Relaxed surfaces of Bi3ZrRhIr3O14 (C2)

Miller indices refer to the conventional cell with roughly a = 12.5 Å, b = 7.2 Å, c = 7.3 Å, beta = 125.4°. A slab's termination, or an adsorbate's site, needn't be the most stable one. Unless it was free, the lattice is the bulk crystal's, which may come from another functional.

A (110) slab (6 Bi, 6 Ir, 28 O, 2 Rh and 2 Zr atoms, net moment 1.8 μB), relaxed in r2SCAN with the first 19 atoms held:
44
Lattice="7.2372 0 0 3.6288 6.284 0 0 0 25.4565" pbc="T T F"
O 1.986 1.126 10.379
Bi 7.121 2.008 10.942
Bi 5.461 5.226 11.037
Ir 9.058 5.243 11.064
Zr 3.481 2.18 11.308
O 5.29 3.052 11.724
O 9.18 3.468 12.031
O 10.559 6.092 12.044
O 7.572 6.241 12.028
O 3.285 1.893 13.412
O 7.534 1.915 13.54
O 5.455 5.599 13.528
Ir 0.001 0 14.024
Rh 9.046 3.145 14.033
Bi 5.624 3.19 14.044
Ir 7.251 6.278 14.028
O 5.421 0.684 14.525
O 3.323 4.375 14.525
O 7.548 4.377 14.599
O 9.065 3.613 7.709
O 7.579 6.12 7.717
O 10.518 6.091 7.691
Bi 2.024 1.157 8.079
Rh 5.443 1.021 8.213
Ir 7.31 4.266 8.248
Ir 3.562 4.296 8.258
O 3.874 2.294 8.745
O 7.002 2.286 8.669
O 5.435 4.982 8.715
O 5.346 0.739 10.147
O 3.332 4.223 10.191
O 7.529 4.344 10.169
O 0.29 0.194 15.992
O 3.313 0.159 15.97
O 1.784 2.78 16.015
O 5.725 3.117 16.298
Zr 7.109 4.56 16.861
Ir 1.814 1.048 17.025
Bi 3.42 3.957 17.023
Bi 5.668 1.018 17.099
O 8.854 5.014 17.7
O 3.33 1.93 17.91
O 5.718 5.54 17.885
O 7.629 1.781 18.02

A (110) slab (6 Bi, 6 Ir, 28 O, 2 Rh and 2 Zr atoms, net moment 2 μB), relaxed in r2SCAN with the first 19 atoms held:
44
Lattice="7.2372 0 0 3.6288 6.284 0 0 0 25.4258" pbc="T T F"
O 10.54 6.084 10.827
O 9.081 3.505 10.942
O 7.551 6.105 10.955
Rh 5.435 1.051 11.448
Ir 3.64 4.184 11.443
Ir 7.255 4.19 11.439
Bi 2.013 1.097 11.459
O 6.949 2.281 11.94
O 5.438 4.874 11.94
O 3.937 2.283 12.014
O 5.364 0.725 13.441
O 3.305 4.237 13.447
O 7.555 4.382 13.412
O 1.986 1.126 13.706
Bi 7.121 2.008 14.268
Bi 5.461 5.226 14.364
Ir 9.058 5.243 14.391
Zr 3.481 2.18 14.634
O 5.29 3.052 15.05
O 3.977 2.3 7.498
O 5.548 4.744 7.459
O 6.897 2.033 7.64
O 9.453 5.339 7.775
Bi 2.171 3.213 8.321
Ir 5.484 3.141 8.443
Bi 7.193 6.07 8.359
Zr 7.033 0.312 8.723
O 1.775 0.844 9.149
O 5.418 1.406 9.499
O 3.974 4.002 9.465
O 6.969 4.043 9.474
O 9.152 3.455 15.329
O 10.59 6.101 15.292
O 7.542 6.265 15.286
O 3.341 1.899 16.696
O 7.431 1.905 16.821
O 5.431 5.458 16.753
Ir 7.287 6.186 17.213
Ir 10.765 6.176 17.214
Rh 9.023 3.162 17.262
Bi 5.527 3.102 17.452
O 3.272 4.349 17.746
O 5.405 0.581 17.75
O 7.529 4.346 17.767

A (20-1) slab (6 Bi, 6 Ir, 28 O, 2 Rh and 2 Zr atoms, net moment 0.5 μB), relaxed in r2SCAN with the first 19 atoms held:
44
Lattice="7.2372 0 0 3.6111 6.2719 0 0 0 25.5063" pbc="T T F"
O 3.294 1.897 10.831
O 7.544 1.931 10.977
O 5.428 5.572 10.979
Ir 1.808 3.139 11.45
Ir 7.237 0.001 11.457
Bi 5.405 3.169 11.457
Ir 7.226 6.271 11.464
O 5.411 0.698 11.937
O 3.311 4.349 11.935
O 7.561 4.364 12.083
O 3.318 0.095 13.446
O 0.306 0.166 13.423
O 1.686 2.819 13.446
O 5.575 3.248 13.735
Rh 1.82 1.04 14.418
Bi 5.242 1.015 14.379
Zr 7.385 3.931 14.418
Bi 3.745 4.334 14.458
O 8.88 5.159 15.102
O 7.439 4.323 7.628
O 5.209 0.914 7.66
O 3.526 3.995 7.667
O 2.046 1.209 7.782
Bi 5.32 5.184 8.342
Zr 3.749 2.036 8.446
Bi 7.395 2.23 8.41
Rh 8.977 5.242 8.58
O 5.425 3.14 9.318
O 9.058 3.488 9.52
O 10.521 6.055 9.535
O 7.571 6.176 9.551
O 3.344 1.961 15.341
O 7.528 2.014 15.336
O 5.542 5.504 15.335
O 6.991 4.013 16.688
O 5.426 1.303 16.795
O 3.862 4.053 16.805
Ir 7.295 2.023 17.262
Ir 3.557 2.055 17.255
Ir 5.418 5.293 17.258
Bi 8.942 5.2 17.416
O 0.365 0.192 17.835
O 3.281 0.193 17.795
O 1.801 2.722 17.802

A (001) slab (12 Bi, 12 Ir, 56 O, 4 Rh and 4 Zr atoms, net moment 0.5 μB), relaxed in r2SCAN:
88
Lattice="7.2446 0 0 0 12.5521 0 0 0 26.8269" pbc="T T F"
Bi 3.435 0.124 7.791
Bi 5.433 3.089 7.82
Bi 1.463 9.495 7.836
Ir 3.658 6.284 8.265
O 5.443 0.962 8.442
O 7.136 4.019 8.446
O 3.326 10.59 8.403
O 3.663 4.451 8.535
O 2.074 7.213 8.526
O 0.051 10.758 8.535
O 1.634 0.92 8.563
O 5.215 7.111 8.556
O 3.603 0.216 10.032
O 5.165 2.951 10.014
O 1.623 9.276 10.03
O 5.712 9.237 10.146
O 0.087 6.483 10.247
O 2.024 3.032 10.284
Zr 0.302 4.317 10.34
Ir 5.406 1.008 10.448
Zr 3.958 10.277 10.369
Ir 1.794 1.066 10.457
Rh 3.657 4.157 10.542
Ir 1.858 7.327 10.526
Ir 5.523 7.281 10.509
Rh 0.003 10.473 10.492
O 3.69 8.102 10.837
O 5.641 11.609 10.819
O 7.221 1.782 10.906
O 5.271 5.335 10.913
O 2.114 5.387 10.999
O 1.482 11.733 10.955
O 2.101 1.228 12.432
O 5.181 1.186 12.416
O 5.78 7.487 12.434
O 3.578 10.447 12.388
O 3.686 3.824 12.489
O 0.021 4.134 12.463
O 1.577 7.508 12.458
O 0.009 10.117 12.475
Bi 1.794 11.482 13.243
Bi 7.243 2.049 13.279
Bi 5.471 5.207 13.31
Ir 3.659 2.062 13.411
Ir 0.037 8.355 13.416
Bi 1.848 5.21 13.517
Bi 3.621 8.367 13.548
Bi 5.416 11.487 13.584
O 0.063 6.593 14.338
O 3.632 0.3 14.352
O 2.158 2.929 14.393
O 5.199 2.909 14.369
O 3.643 6.283 14.364
O 1.559 9.231 14.411
O 5.724 9.189 14.395
O 7.2 12.522 14.438
O 5.736 5.03 15.828
O 1.649 5.082 15.914
O 3.599 8.635 15.921
O 5.105 11.236 15.872
O 0.068 2.314 15.99
O 2.019 11.36 16.007
Ir 1.901 3.135 16.318
Ir 5.48 3.09 16.301
Rh 0.034 6.259 16.285
Rh 3.625 12.496 16.335
Ir 1.784 9.409 16.379
Ir 5.416 9.35 16.37
Zr 0.336 0.139 16.458
Zr 3.924 6.099 16.486
O 5.646 7.385 16.543
O 3.709 3.934 16.579
O 2.089 1.18 16.681
O 5.245 1.141 16.797
O 1.543 7.465 16.813
O 7.225 10.201 16.795
O 5.697 3.203 18.301
O 1.593 3.305 18.271
O 0.041 5.966 18.292
O 5.256 9.497 18.264
O 3.673 12.211 18.292
O 3.514 6.398 18.381
O 1.821 9.455 18.385
O 6.949 12.378 18.424
Ir 0.036 4.132 18.562
Bi 5.085 0.922 18.991
Bi 1.811 7.328 19.007
Bi 7.057 10.293 19.036

A (010) slab (9 Bi, 9 Ir, 42 O, 3 Rh and 3 Zr atoms, net moment 1.7 μB), relaxed in r2SCAN with the first 22 atoms held:
66
Lattice="7.2565 0 0 0.0183 10.2289 0 0 0 24.3876" pbc="T T F"
O 1.67 3.951 11.14
Bi 3.637 5.114 11.122
O 5.605 6.278 11.14
Ir 0 0 11.16
Rh 3.628 0 11.171
O 1.807 0.852 11.171
O 5.572 3.464 11.168
O 1.703 6.764 11.168
O 5.468 9.377 11.171
Zr 0.009 5.114 11.454
O 3.946 1.235 12.739
O 6.941 1.274 12.676
O 0.334 8.955 12.676
O 3.329 8.994 12.739
Bi 1.956 2.431 12.906
Bi 5.319 7.798 12.906
Ir 5.444 2.55 12.971
Ir 1.831 7.679 12.971
O 6.92 3.92 13.186
O 0.355 6.309 13.186
O 3.957 3.831 13.265
O 3.318 6.397 13.265
Bi 0 0 7.528
O 2.011 1.216 7.479
O 5.264 9.013 7.479
O 5.251 1.48 7.553
O 1.834 4.335 7.566
O 5.441 5.894 7.566
O 2.024 8.749 7.553
Rh 0.009 5.114 7.67
Ir 3.637 5.114 7.688
Zr 3.628 0 7.94
Bi 1.743 2.601 9.139
O 3.909 3.782 9.072
O 6.916 3.832 9.098
O 0.359 6.397 9.098
O 3.366 6.447 9.072
Bi 5.532 7.628 9.139
Ir 5.435 2.521 9.28
Ir 1.84 7.707 9.28
O 3.924 1.243 9.632
O 6.924 1.216 9.556
O 0.351 9.013 9.556
O 3.351 8.986 9.632
O 5.307 1.588 14.737
O 1.967 8.641 14.737
O 1.823 4.217 14.839
Rh 0.009 5.114 14.782
Ir 3.637 5.114 14.785
O 5.452 6.012 14.839
Bi 0 0 15.006
O 1.983 1.321 15.02
O 5.292 8.908 15.02
Zr 3.628 0 15.407
O 4.008 3.807 16.198
O 3.266 6.422 16.198
O 6.898 3.88 16.273
O 0.376 6.349 16.273
Ir 5.484 2.581 16.369
Ir 1.791 7.648 16.369
Bi 1.698 2.819 16.607
Bi 5.577 7.41 16.607
O 7.05 1.42 16.685
O 0.225 8.809 16.685
O 4.05 1.268 16.851
O 3.225 8.961 16.851
